Relaxed structures from a DFT study of these cases:
- a 2-atom Al cluster on Si(111), with one CH3 on each top Si atom
- a single Al adatom on Si(111), with one CH3 on each top Si atom
- a 3-atom Al cluster on Si(111), with one CH3 on each top Si atom
- a 4-atom Al cluster on Si(111), with one CH3 on each top Si atom
- a 5-atom Al cluster on Si(111), with one CH3 on each top Si atom
- a 6-atom Al cluster on Si(111), with one CH3 on each top Si atom

They can include metastable forms and reference structures, such as a clean host or a free molecule. Learned potentials proposed many of the starting structures, and made any amorphous part.

A slab (AlC9H36Si54, net moment 1 μB), relaxed in r2SCAN+rVV10 with the first 27 atoms held:
100
Lattice="11.531 0 0 -5.7655 9.9861 0 0 0 29.4" pbc="T T F"
H 1.919 1.111 2
H 5.762 1.111 2
H 9.606 1.111 2
H -0.003 4.44 2
H 3.841 4.44 2
H 7.684 4.44 2
H -1.925 7.769 2
H 1.919 7.769 2
H 5.762 7.769 2
Si 1.919 1.111 3.496
Si 5.762 1.111 3.496
Si 9.606 1.111 3.496
Si -0.003 4.44 3.496
Si 3.841 4.44 3.496
Si 7.684 4.44 3.496
Si -1.925 7.769 3.496
Si 1.919 7.769 3.496
Si 5.762 7.769 3.496
Si 3.841 0.002 4.28
Si 7.684 0.002 4.28
Si 11.528 0.002 4.28
Si 1.919 3.33 4.28
Si 5.762 3.33 4.28
Si 9.606 3.33 4.28
Si -0.003 6.659 4.28
Si 3.841 6.659 4.28
Si 7.684 6.659 4.28
Si 3.84 0.002 6.629
Si 7.683 0.002 6.629
Si 11.526 0 6.628
Si 1.918 3.33 6.629
Si 5.761 3.331 6.629
Si 9.604 3.33 6.629
Si -0.003 6.66 6.629
Si 3.842 6.658 6.628
Si 7.684 6.66 6.629
Si -0.005 2.22 7.409
Si 3.839 2.221 7.413
Si 7.682 2.221 7.413
Si 1.92 5.55 7.41
Si 5.763 5.55 7.413
Si -1.925 5.55 7.411
Si -3.848 8.88 7.413
Si -0.004 8.879 7.413
Si 3.839 8.877 7.411
Si -0.01 2.22 9.759
Si 3.841 2.224 9.764
Si 7.681 2.221 9.763
Si -1.933 5.554 9.762
Si 1.922 5.553 9.759
Si 5.762 5.551 9.763
Si -3.85 8.879 9.764
Si -0.004 8.88 9.763
Si 3.838 8.878 9.761
Si 1.916 1.115 10.546
Si -0.005 4.444 10.531
Si 5.76 1.112 10.554
Si 9.6 1.109 10.551
Si 3.842 4.442 10.554
Si 7.682 4.439 10.555
Si -1.927 7.773 10.552
Si 1.917 7.769 10.553
Si 5.759 7.77 10.553
C 0.019 4.422 12.44
C 1.904 1.122 12.457
C 5.755 1.108 12.46
C 9.59 1.092 12.455
C 3.862 4.444 12.457
C 7.696 4.438 12.46
C -1.931 7.771 12.458
C 1.912 7.758 12.459
C 5.759 7.772 12.459
H 10.196 0.272 12.845
H 0.88 1.037 12.833
H 4.741 0.994 12.848
H 8.576 0.968 12.838
H 2.343 2.05 12.837
H 0.704 3.633 12.768
H 4.487 3.637 12.842
H 8.318 3.628 12.846
H 4.259 5.385 12.844
H 8.091 5.379 12.848
H 2.516 6.937 12.848
H -2.942 7.642 12.846
H 0.898 7.64 12.844
H 4.749 7.637 12.849
H 2.482 0.29 12.864
H 6.358 0.287 12.851
H 6.162 2.04 12.856
H 9.988 2.019 12.871
H -0.97 4.215 12.85
H 2.863 4.312 12.878
H 6.689 4.307 12.86
H 0.379 5.367 12.851
H -1.315 6.959 12.85
H 6.379 6.964 12.851
H -1.537 8.71 12.851
H 2.315 8.69 12.858
H 6.145 8.714 12.851
Al 0.857 2.822 15.321

A slab (AlC9H36Si54, net moment 1 μB), relaxed in r2SCAN+rVV10 with the first 27 atoms held:
100
Lattice="11.531 0 0 -5.7655 9.9861 0 0 0 29.4" pbc="T T F"
H 1.919 1.111 2
H 5.762 1.111 2
H 9.606 1.111 2
H -0.003 4.44 2
H 3.841 4.44 2
H 7.684 4.44 2
H -1.925 7.769 2
H 1.919 7.769 2
H 5.762 7.769 2
Si 1.919 1.111 3.496
Si 5.762 1.111 3.496
Si 9.606 1.111 3.496
Si -0.003 4.44 3.496
Si 3.841 4.44 3.496
Si 7.684 4.44 3.496
Si -1.925 7.769 3.496
Si 1.919 7.769 3.496
Si 5.762 7.769 3.496
Si 3.841 0.002 4.28
Si 7.684 0.002 4.28
Si 11.528 0.002 4.28
Si 1.919 3.33 4.28
Si 5.762 3.33 4.28
Si 9.606 3.33 4.28
Si -0.003 6.659 4.28
Si 3.841 6.659 4.28
Si 7.684 6.659 4.28
Si 3.839 0.001 6.629
Si 7.684 0.002 6.629
Si 11.527 0.002 6.629
Si 1.917 3.33 6.629
Si 5.762 3.33 6.629
Si 9.605 3.331 6.629
Si -0.003 6.66 6.629
Si 3.841 6.659 6.629
Si 7.685 6.659 6.628
Si -0.005 2.221 7.412
Si 3.839 2.22 7.41
Si 7.684 2.221 7.412
Si -1.924 5.55 7.413
Si 5.763 5.549 7.411
Si 1.919 5.55 7.412
Si -3.848 8.877 7.412
Si -0.004 8.879 7.412
Si 3.84 8.878 7.413
Si -0.006 2.221 9.762
Si 3.834 2.22 9.759
Si 7.685 2.224 9.762
Si -1.925 5.551 9.763
Si 1.912 5.553 9.762
Si 5.765 5.552 9.761
Si -3.849 8.878 9.761
Si -0.006 8.877 9.763
Si 3.84 8.88 9.763
Si 5.76 1.114 10.542
Si 3.839 4.443 10.535
Si 1.913 1.109 10.551
Si 9.604 1.112 10.554
Si -0.005 4.439 10.554
Si 7.685 4.442 10.554
Si -1.928 7.77 10.553
Si 1.918 7.772 10.552
Si 5.761 7.769 10.553
C 3.856 4.425 12.445
C 1.906 1.098 12.455
C 5.751 1.12 12.453
C 9.601 1.109 12.46
C 0.004 4.438 12.46
C 7.7 4.441 12.458
C -1.928 7.77 12.459
C 1.915 7.771 12.458
C 5.759 7.76 12.459
H 2.509 0.278 12.849
H 10.202 0.286 12.85
H 0.892 0.98 12.841
H 4.73 1.014 12.829
H 8.588 0.998 12.849
H 6.172 2.057 12.83
H 0.62 3.626 12.848
H 4.519 3.623 12.784
H 8.312 3.624 12.845
H 0.402 5.377 12.849
H 8.107 5.375 12.848
H 6.371 6.944 12.847
H 2.528 6.957 12.85
H -2.938 7.636 12.849
H 0.903 7.644 12.847
H 4.747 7.635 12.846
H 6.347 0.301 12.859
H 2.309 2.026 12.865
H 10.01 2.04 12.854
H 2.86 4.245 12.851
H -1.005 4.312 12.856
H 6.696 4.322 12.872
H 4.234 5.364 12.853
H -1.308 6.963 12.85
H -1.542 8.712 12.852
H 2.312 8.709 12.85
H 6.156 8.696 12.856
Al 4.78 2.691 15.33

A slab (AlC9H36Si54, net moment 1 μB), relaxed in PBEsol with the first 27 atoms held:
100
Lattice="11.531 0 0 -5.7655 9.9861 0 0 0 29.4" pbc="T T F"
H 1.919 1.111 2
H 5.762 1.111 2
H 9.606 1.111 2
H -0.003 4.44 2
H 3.841 4.44 2
H 7.684 4.44 2
H -1.925 7.769 2
H 1.919 7.769 2
H 5.762 7.769 2
Si 1.919 1.111 3.496
Si 5.762 1.111 3.496
Si 9.606 1.111 3.496
Si -0.003 4.44 3.496
Si 3.841 4.44 3.496
Si 7.684 4.44 3.496
Si -1.925 7.769 3.496
Si 1.919 7.769 3.496
Si 5.762 7.769 3.496
Si 3.841 0.002 4.28
Si 7.684 0.002 4.28
Si 11.528 0.002 4.28
Si 1.919 3.33 4.28
Si 5.762 3.33 4.28
Si 9.606 3.33 4.28
Si -0.003 6.659 4.28
Si 3.841 6.659 4.28
Si 7.684 6.659 4.28
Si 3.841 0.003 6.625
Si 7.684 0.002 6.625
Si 1.917 3.329 6.625
Si 5.761 3.33 6.625
Si 9.603 3.33 6.625
Si -0.001 6.66 6.625
Si 3.842 6.657 6.623
Si 7.684 6.66 6.625
Si 5.761 9.985 6.624
Si -0.006 2.219 7.398
Si 3.839 2.221 7.405
Si 7.682 2.22 7.403
Si 1.921 5.548 7.4
Si 5.764 5.549 7.404
Si -1.924 5.551 7.401
Si -3.847 8.88 7.405
Si -0.003 8.878 7.404
Si 3.839 8.876 7.401
Si -0.016 2.217 9.745
Si 7.679 2.221 9.75
Si -1.937 5.558 9.749
Si 1.926 5.552 9.746
Si 3.839 8.875 9.747
Si 3.841 2.225 9.753
Si 5.763 5.55 9.751
Si -3.85 8.877 9.754
Si -0.003 8.88 9.75
Si 1.913 1.116 10.525
Si 5.759 1.111 10.541
Si 9.595 1.106 10.536
Si -0.006 4.446 10.502
Si 3.844 4.443 10.542
Si 7.682 4.438 10.541
Si -1.925 7.774 10.539
Si 1.917 7.768 10.539
Si 5.759 7.768 10.54
C 1.896 1.128 12.441
C 5.756 1.105 12.447
C 9.582 1.076 12.44
C 0.03 4.415 12.415
C 3.883 4.446 12.446
C 7.706 4.438 12.446
C -1.929 7.774 12.445
C 1.914 7.753 12.445
C 5.761 7.771 12.445
H 0.785 3.655 12.706
H 6.394 0.296 12.838
H 10.218 0.264 12.828
H 8.562 0.918 12.823
H 0.859 1.016 12.812
H 4.738 0.955 12.838
H 2.323 2.082 12.812
H 6.136 2.06 12.844
H 8.364 3.643 12.831
H 4.553 3.657 12.822
H -0.949 4.141 12.836
H 0.354 5.379 12.839
H 4.25 5.411 12.83
H 8.071 5.402 12.834
H 2.555 6.946 12.833
H -1.277 6.979 12.84
H 6.417 6.978 12.838
H -2.945 7.606 12.836
H 0.895 7.596 12.832
H 4.747 7.6 12.839
H -1.566 8.737 12.838
H 2.286 8.708 12.847
H 6.118 8.736 12.838
H 2.501 0.311 12.864
H 9.957 2.019 12.873
H 2.889 4.268 12.892
H 6.696 4.269 12.853
Al 0.889 2.751 14.89

A slab (AlC9H36Si54, net moment 1 μB), relaxed in rev-vdW-DF2 with the first 27 atoms held:
100
Lattice="11.531 0 0 -5.7655 9.9861 0 0 0 29.4" pbc="T T F"
H 1.919 1.111 2
H 5.762 1.111 2
H 9.606 1.111 2
H -0.003 4.44 2
H 3.841 4.44 2
H 7.684 4.44 2
H -1.925 7.769 2
H 1.919 7.769 2
H 5.762 7.769 2
Si 1.919 1.111 3.496
Si 5.762 1.111 3.496
Si 9.606 1.111 3.496
Si -0.003 4.44 3.496
Si 3.841 4.44 3.496
Si 7.684 4.44 3.496
Si -1.925 7.769 3.496
Si 1.919 7.769 3.496
Si 5.762 7.769 3.496
Si 3.841 0.002 4.28
Si 7.684 0.002 4.28
Si 11.528 0.002 4.28
Si 1.919 3.33 4.28
Si 5.762 3.33 4.28
Si 9.606 3.33 4.28
Si -0.003 6.659 4.28
Si 3.841 6.659 4.28
Si 7.684 6.659 4.28
Si 3.841 0.002 6.637
Si 7.684 0.002 6.636
Si 11.527 0 6.636
Si 1.918 3.329 6.636
Si 5.762 3.331 6.636
Si 9.604 3.33 6.636
Si -0.002 6.659 6.637
Si 3.842 6.658 6.635
Si 7.684 6.66 6.636
Si -0.005 2.219 7.425
Si 3.84 2.221 7.429
Si 7.682 2.221 7.429
Si 1.92 5.549 7.426
Si 5.764 5.55 7.429
Si -1.925 5.55 7.426
Si -3.847 8.879 7.428
Si -0.003 8.878 7.429
Si 3.839 8.876 7.427
Si -0.01 2.219 9.781
Si 3.841 2.224 9.786
Si 7.681 2.221 9.785
Si -1.933 5.554 9.784
Si 1.924 5.552 9.782
Si 5.763 5.55 9.786
Si -3.849 8.877 9.787
Si -0.003 8.879 9.786
Si 3.839 8.877 9.784
Si 1.916 1.114 10.572
Si 5.761 1.111 10.583
Si 9.6 1.108 10.579
Si -0.005 4.444 10.556
Si 3.843 4.442 10.582
Si 7.683 4.439 10.583
Si -1.925 7.772 10.58
Si 1.918 7.768 10.582
Si 5.76 7.769 10.582
C 1.905 1.119 12.493
C 5.756 1.107 12.499
C 9.59 1.091 12.493
C 0.018 4.424 12.476
C 3.865 4.444 12.496
C 7.698 4.438 12.498
C -1.929 7.771 12.497
C 1.914 7.757 12.498
C 5.76 7.772 12.497
H 0.73 3.648 12.807
H 2.509 0.296 12.902
H 6.383 0.295 12.892
H 10.22 0.281 12.885
H 8.572 0.941 12.879
H 0.877 1.008 12.871
H 4.737 0.968 12.889
H 9.967 2.035 12.911
H 2.326 2.064 12.874
H 6.142 2.056 12.897
H 4.515 3.647 12.882
H 8.344 3.638 12.887
H -0.975 4.192 12.886
H 2.862 4.286 12.919
H 6.688 4.281 12.902
H 0.356 5.387 12.887
H 4.241 5.401 12.884
H 8.073 5.395 12.889
H 2.543 6.945 12.889
H -1.29 6.969 12.892
H 6.405 6.974 12.892
H -2.945 7.616 12.887
H 0.896 7.613 12.886
H 4.746 7.612 12.891
H -1.555 8.726 12.891
H 2.297 8.705 12.9
H 6.127 8.731 12.891
Al 0.863 2.816 15.351

A slab (Al2C9H36Si54, net moment 2 μB), relaxed in r2SCAN+rVV10 with the first 27 atoms held:
101
Lattice="11.531 0 0 -5.7655 9.9861 0 0 0 29.4" pbc="T T F"
H 1.919 1.111 2
H 5.762 1.111 2
H 9.606 1.111 2
H -0.003 4.44 2
H 3.841 4.44 2
H 7.684 4.44 2
H -1.925 7.769 2
H 1.919 7.769 2
H 5.762 7.769 2
Si 1.919 1.111 3.496
Si 5.762 1.111 3.496
Si 9.606 1.111 3.496
Si -0.003 4.44 3.496
Si 3.841 4.44 3.496
Si 7.684 4.44 3.496
Si -1.925 7.769 3.496
Si 1.919 7.769 3.496
Si 5.762 7.769 3.496
Si 3.841 0.002 4.28
Si 7.684 0.002 4.28
Si 11.528 0.002 4.28
Si 1.919 3.33 4.28
Si 5.762 3.33 4.28
Si 9.606 3.33 4.28
Si -0.003 6.659 4.28
Si 3.841 6.659 4.28
Si 7.684 6.659 4.28
Si 3.839 0.004 6.628
Si 7.686 0.003 6.628
Si 11.528 0.003 6.627
Si 1.918 3.328 6.628
Si 5.762 3.33 6.629
Si 9.606 3.328 6.628
Si -0.004 6.658 6.628
Si 3.841 6.658 6.629
Si 7.683 6.659 6.629
Si -0.004 2.22 7.415
Si 3.84 2.222 7.414
Si 7.683 2.221 7.414
Si -1.926 5.547 7.408
Si 1.918 5.547 7.408
Si 5.762 5.549 7.413
Si -3.848 8.878 7.409
Si -0.003 8.88 7.402
Si 3.842 8.878 7.409
Si -0.002 8.886 9.749
Si -0.003 2.22 9.766
Si 3.841 2.222 9.765
Si 7.685 2.222 9.765
Si -1.925 5.542 9.757
Si 1.919 5.542 9.756
Si 5.763 5.549 9.764
Si -3.852 8.883 9.759
Si 3.848 8.882 9.759
Si -1.923 7.768 10.518
Si 1.92 7.768 10.517
Si 1.92 1.113 10.556
Si 5.763 1.114 10.554
Si 9.606 1.112 10.556
Si -0.003 4.44 10.554
Si 3.842 4.441 10.555
Si 7.684 4.441 10.555
Si 5.764 7.767 10.556
C -1.913 7.768 12.433
C 1.911 7.769 12.431
C 1.915 1.109 12.461
C 5.751 1.107 12.459
C 9.598 1.102 12.461
C -0.012 4.437 12.459
C 3.83 4.449 12.46
C 7.683 4.439 12.46
C 5.768 7.77 12.461
H 0.901 0.995 12.849
H 4.736 1.001 12.845
H 8.584 0.99 12.848
H -1.026 4.322 12.846
H 2.815 4.344 12.847
H 6.669 4.328 12.849
H -1.306 6.934 12.8
H 2.523 6.951 12.818
H 0.884 7.642 12.791
H -2.925 7.661 12.825
H -1.491 8.705 12.807
H 2.305 8.711 12.817
H 2.518 0.29 12.859
H 6.346 0.286 12.863
H 10.199 0.279 12.854
H 2.32 2.043 12.855
H 6.161 2.038 12.856
H 10.005 2.033 12.86
H 0.589 3.616 12.854
H 4.426 3.626 12.861
H 8.283 3.617 12.853
H 0.392 5.367 12.866
H 4.243 5.38 12.852
H 8.091 5.37 12.858
H 6.367 6.947 12.855
H 4.756 7.662 12.859
H 6.181 8.701 12.853
Al -1.36 7.709 15.503
Al 1.34 7.704 15.503

A slab (Al2C9H36Si54, net moment 2 μB), relaxed in r2SCAN+rVV10 with the first 27 atoms held:
101
Lattice="11.531 0 0 -5.7655 9.9861 0 0 0 29.4" pbc="T T F"
H 1.919 1.111 2
H 5.762 1.111 2
H 9.606 1.111 2
H -0.003 4.44 2
H 3.841 4.44 2
H 7.684 4.44 2
H -1.925 7.769 2
H 1.919 7.769 2
H 5.762 7.769 2
Si 1.919 1.111 3.496
Si 5.762 1.111 3.496
Si 9.606 1.111 3.496
Si -0.003 4.44 3.496
Si 3.841 4.44 3.496
Si 7.684 4.44 3.496
Si -1.925 7.769 3.496
Si 1.919 7.769 3.496
Si 5.762 7.769 3.496
Si 3.841 0.002 4.28
Si 7.684 0.002 4.28
Si 11.528 0.002 4.28
Si 1.919 3.33 4.28
Si 5.762 3.33 4.28
Si 9.606 3.33 4.28
Si -0.003 6.659 4.28
Si 3.841 6.659 4.28
Si 7.684 6.659 4.28
Si 3.841 0.002 6.627
Si 7.687 0.002 6.627
Si 11.526 0.002 6.626
Si 1.92 3.329 6.627
Si 5.763 3.329 6.628
Si 9.605 3.327 6.626
Si -0.002 6.658 6.627
Si 3.842 6.659 6.627
Si 7.682 6.66 6.626
Si -0.002 2.22 7.41
Si 3.842 2.22 7.413
Si 7.684 2.219 7.413
Si -1.926 5.548 7.401
Si 1.921 5.549 7.408
Si 5.763 5.548 7.413
Si -3.848 8.88 7.407
Si 0 8.878 7.406
Si 3.842 8.877 7.413
Si -1.929 5.542 9.747
Si -0.001 2.213 9.759
Si 3.842 2.219 9.763
Si 7.686 2.218 9.762
Si 5.764 5.548 9.762
Si 1.927 5.551 9.756
Si -3.853 8.882 9.754
Si 0.007 8.881 9.754
Si 3.843 8.877 9.763
Si 0 4.439 10.522
Si -1.922 7.767 10.508
Si 1.923 1.111 10.556
Si 5.764 1.11 10.554
Si 9.607 1.11 10.555
Si 3.843 4.438 10.554
Si 7.685 4.437 10.553
Si 1.922 7.767 10.553
Si 5.765 7.766 10.554
C -0.02 4.459 12.435
C -1.932 7.774 12.423
C 1.91 1.116 12.461
C 5.758 1.099 12.459
C 9.606 1.11 12.46
C 3.837 4.439 12.459
C 7.688 4.433 12.458
C 1.922 7.764 12.458
C 5.772 7.766 12.459
H 0.894 1.007 12.845
H 4.743 0.992 12.848
H 8.593 0.994 12.85
H 0.575 3.642 12.848
H 8.287 3.608 12.849
H 6.675 4.322 12.849
H -1.046 4.357 12.8
H 0.393 5.404 12.801
H 2.522 6.941 12.85
H -1.306 6.96 12.802
H -2.951 7.642 12.794
H -1.544 8.724 12.797
H 2.509 0.3 12.869
H 6.355 0.274 12.851
H 10.211 0.291 12.853
H 6.17 2.028 12.858
H 10.01 2.044 12.856
H 2.314 2.052 12.851
H 4.433 3.614 12.854
H 2.824 4.335 12.851
H 4.252 5.369 12.852
H 8.099 5.36 12.862
H 6.373 6.944 12.852
H 0.912 7.657 12.861
H 4.76 7.657 12.854
H 2.336 8.694 12.851
H 6.183 8.699 12.851
Al -0.439 5.138 15.533
Al -1.759 7.491 15.462

A slab (Al2C9H36Si54, net moment 2 μB), relaxed in r2SCAN+rVV10 with the first 27 atoms held:
101
Lattice="11.531 0 0 -5.7655 9.9861 0 0 0 29.4" pbc="T T F"
H 1.919 1.111 2
H 5.762 1.111 2
H 9.606 1.111 2
H -0.003 4.44 2
H 3.841 4.44 2
H 7.684 4.44 2
H -1.925 7.769 2
H 1.919 7.769 2
H 5.762 7.769 2
Si 1.919 1.111 3.496
Si 5.762 1.111 3.496
Si 9.606 1.111 3.496
Si -0.003 4.44 3.496
Si 3.841 4.44 3.496
Si 7.684 4.44 3.496
Si -1.925 7.769 3.496
Si 1.919 7.769 3.496
Si 5.762 7.769 3.496
Si 3.841 0.002 4.28
Si 7.684 0.002 4.28
Si 11.528 0.002 4.28
Si 1.919 3.33 4.28
Si 5.762 3.33 4.28
Si 9.606 3.33 4.28
Si -0.003 6.659 4.28
Si 3.841 6.659 4.28
Si 7.684 6.659 4.28
Si 3.841 0.003 6.628
Si 7.683 0.003 6.629
Si 11.527 0.003 6.628
Si 1.918 3.331 6.629
Si 5.762 3.33 6.628
Si 9.605 3.33 6.628
Si -0.004 6.659 6.629
Si 3.84 6.66 6.629
Si 7.683 6.659 6.628
Si -0.004 2.222 7.412
Si 3.84 2.222 7.412
Si 7.683 2.221 7.414
Si -1.926 5.549 7.411
Si 1.918 5.55 7.413
Si 5.761 5.549 7.411
Si -3.848 8.879 7.408
Si -0.004 8.879 7.412
Si 3.839 8.879 7.412
Si -0.006 2.223 9.761
Si 3.84 2.222 9.761
Si 7.683 2.221 9.765
Si -1.926 5.547 9.76
Si 5.761 5.547 9.76
Si 1.918 5.55 9.762
Si -3.848 8.881 9.757
Si 0 8.881 9.762
Si 3.838 8.881 9.761
Si 1.917 1.115 10.546
Si -1.925 7.769 10.538
Si 5.76 7.768 10.539
Si 5.76 1.113 10.554
Si 9.606 1.112 10.555
Si -0.004 4.441 10.553
Si 3.838 4.441 10.552
Si 7.683 4.441 10.552
Si 1.918 7.769 10.553
C -1.938 7.767 12.446
C 5.763 7.773 12.447
C 1.919 1.114 12.451
C 5.76 1.109 12.459
C 9.607 1.116 12.46
C -0.008 4.443 12.458
C 3.837 4.44 12.457
C 7.677 4.443 12.459
C 1.917 7.769 12.458
H 2.548 0.31 12.839
H 6.384 0.303 12.849
H 2.306 2.054 12.848
H 9.983 2.064 12.848
H 4.452 3.628 12.85
H -1.022 4.333 12.847
H 2.825 4.311 12.847
H 6.665 4.32 12.846
H 0.401 5.376 12.849
H 6.386 6.965 12.836
H -2.959 7.619 12.808
H 4.757 7.643 12.85
H 0.905 7.651 12.848
H -1.57 8.714 12.845
H 6.153 8.72 12.826
H 10.238 0.319 12.857
H 0.913 0.972 12.85
H 4.751 0.972 12.853
H 8.598 0.97 12.851
H 6.146 2.051 12.852
H 0.592 3.622 12.853
H 8.289 3.63 12.853
H 4.229 5.379 12.85
H 8.075 5.381 12.85
H -1.319 6.965 12.851
H 2.525 6.952 12.85
H 2.32 8.705 12.85
Al -3.846 8.525 15.531
Al 1.298 0.082 17.365

A slab (Al2C9H36Si54, net moment 2 μB), relaxed in r2SCAN+rVV10 with the first 27 atoms held:
101
Lattice="11.531 0 0 -5.7655 9.9861 0 0 0 29.4" pbc="T T F"
H 1.919 1.111 2
H 5.762 1.111 2
H 9.606 1.111 2
H -0.003 4.44 2
H 3.841 4.44 2
H 7.684 4.44 2
H -1.925 7.769 2
H 1.919 7.769 2
H 5.762 7.769 2
Si 1.919 1.111 3.496
Si 5.762 1.111 3.496
Si 9.606 1.111 3.496
Si -0.003 4.44 3.496
Si 3.841 4.44 3.496
Si 7.684 4.44 3.496
Si -1.925 7.769 3.496
Si 1.919 7.769 3.496
Si 5.762 7.769 3.496
Si 3.841 0.002 4.28
Si 7.684 0.002 4.28
Si 11.528 0.002 4.28
Si 1.919 3.33 4.28
Si 5.762 3.33 4.28
Si 9.606 3.33 4.28
Si -0.003 6.659 4.28
Si 3.841 6.659 4.28
Si 7.684 6.659 4.28
Si 3.84 0.002 6.629
Si 7.684 0.002 6.628
Si 11.527 0.001 6.628
Si 1.919 3.33 6.629
Si 5.761 3.33 6.629
Si 9.606 3.33 6.628
Si -0.003 6.66 6.628
Si 3.84 6.66 6.628
Si 7.683 6.66 6.628
Si -0.004 2.22 7.411
Si 3.84 2.221 7.413
Si 7.683 2.221 7.412
Si 1.919 5.55 7.412
Si -1.926 5.55 7.408
Si 5.761 5.55 7.412
Si -3.848 8.879 7.412
Si -0.003 8.879 7.412
Si 3.84 8.879 7.414
Si -0.004 2.219 9.761
Si 3.839 2.222 9.763
Si 7.683 2.218 9.761
Si -1.926 5.552 9.757
Si 1.921 5.553 9.761
Si 5.759 5.552 9.761
Si -3.85 8.881 9.761
Si -0.003 8.88 9.761
Si 3.839 8.879 9.765
Si -0.002 4.441 10.539
Si 7.682 4.44 10.54
Si -1.927 7.772 10.544
Si 1.918 1.113 10.553
Si 5.76 1.112 10.553
Si 9.605 1.112 10.553
Si 3.84 4.44 10.553
Si 1.917 7.77 10.555
Si 5.761 7.77 10.554
C -0.014 4.439 12.447
C 7.686 4.447 12.448
C 1.917 1.112 12.458
C 5.762 1.11 12.458
C 9.603 1.113 12.459
C 3.839 4.44 12.458
C -1.925 7.766 12.45
C 1.914 7.765 12.46
C 5.761 7.769 12.459
H 2.536 0.303 12.849
H 6.381 0.301 12.848
H 0.907 0.979 12.849
H 4.752 0.978 12.85
H 8.592 0.987 12.849
H 2.307 2.052 12.85
H 4.448 3.623 12.85
H 8.312 3.643 12.84
H -1.033 4.291 12.813
H 2.827 4.319 12.849
H 0.357 5.384 12.846
H 8.075 5.398 12.821
H -1.311 6.947 12.831
H -2.935 7.643 12.846
H 4.752 7.634 12.85
H 10.216 0.3 12.851
H 6.153 2.051 12.85
H 10 2.05 12.853
H 0.605 3.636 12.851
H 6.68 4.317 12.851
H 4.24 5.376 12.851
H 2.527 6.951 12.851
H 6.383 6.963 12.853
H 0.904 7.641 12.853
H -1.52 8.696 12.854
H 2.313 8.702 12.855
H 6.149 8.711 12.851
Al -1.951 5.376 15.52
Al -1.607 6.369 17.761

A slab (Al2C9H36Si54, net moment 2 μB), relaxed in PBEsol with the first 27 atoms held:
101
Lattice="11.531 0 0 -5.7655 9.9861 0 0 0 29.4" pbc="T T F"
H 1.919 1.111 2
H 5.762 1.111 2
H 9.606 1.111 2
H -0.003 4.44 2
H 3.841 4.44 2
H 7.684 4.44 2
H -1.925 7.769 2
H 1.919 7.769 2
H 5.762 7.769 2
Si 1.919 1.111 3.496
Si 5.762 1.111 3.496
Si 9.606 1.111 3.496
Si -0.003 4.44 3.496
Si 3.841 4.44 3.496
Si 7.684 4.44 3.496
Si -1.925 7.769 3.496
Si 1.919 7.769 3.496
Si 5.762 7.769 3.496
Si 3.841 0.002 4.28
Si 7.684 0.002 4.28
Si 11.528 0.002 4.28
Si 1.919 3.33 4.28
Si 5.762 3.33 4.28
Si 9.606 3.33 4.28
Si -0.003 6.659 4.28
Si 3.841 6.659 4.28
Si 7.684 6.659 4.28
Si -0.003 0.003 6.625
Si 3.839 0.005 6.625
Si 7.686 0.004 6.625
Si 1.918 3.329 6.625
Si 5.762 3.331 6.626
Si 9.606 3.329 6.625
Si -0.004 6.659 6.625
Si 3.841 6.658 6.626
Si 7.683 6.659 6.626
Si -0.004 2.221 7.409
Si 3.84 2.223 7.408
Si 7.684 2.222 7.408
Si -1.926 5.548 7.404
Si 1.918 5.548 7.403
Si 5.762 5.55 7.408
Si -3.847 8.879 7.405
Si -0.003 8.88 7.397
Si 3.842 8.878 7.404
Si -0.003 8.89 9.743
Si -0.003 2.221 9.756
Si 3.84 2.224 9.755
Si 7.685 2.222 9.755
Si -1.925 5.542 9.75
Si 1.918 5.541 9.75
Si 5.762 5.55 9.755
Si -3.853 8.885 9.753
Si 3.85 8.884 9.752
Si 1.92 1.115 10.547
Si 5.762 1.118 10.546
Si 9.605 1.114 10.547
Si -0.004 4.439 10.548
Si 3.841 4.442 10.548
Si 7.682 4.44 10.546
Si -1.924 7.769 10.51
Si 1.919 7.769 10.506
Si 5.765 7.766 10.548
C 7.679 4.435 12.45
C -1.91 7.77 12.429
C 1.92 7.77 12.424
C 1.916 1.115 12.451
C 5.752 1.117 12.45
C 9.601 1.104 12.451
C -0.014 4.43 12.452
C 3.833 4.449 12.453
C 5.775 7.771 12.453
H 10.241 0.299 12.843
H 0.898 0.96 12.842
H 4.731 0.975 12.839
H 8.583 0.95 12.843
H 2.287 2.074 12.845
H 6.13 2.072 12.845
H 0.627 3.627 12.847
H 8.318 3.629 12.844
H -1.033 4.268 12.838
H 2.814 4.304 12.844
H 6.661 4.283 12.84
H 4.215 5.404 12.847
H -1.262 6.946 12.787
H 2.571 6.965 12.804
H 6.417 6.967 12.846
H -2.927 7.623 12.826
H 0.885 7.602 12.786
H -1.515 8.733 12.802
H 2.284 8.737 12.81
H 6.154 8.729 12.843
H 2.558 0.316 12.853
H 6.381 0.311 12.862
H 9.975 2.059 12.851
H 4.467 3.642 12.853
H 0.351 5.383 12.871
H 8.054 5.39 12.851
H 4.762 7.62 12.858
Al 1.394 7.611 15.243
Al -1.299 7.665 15.25
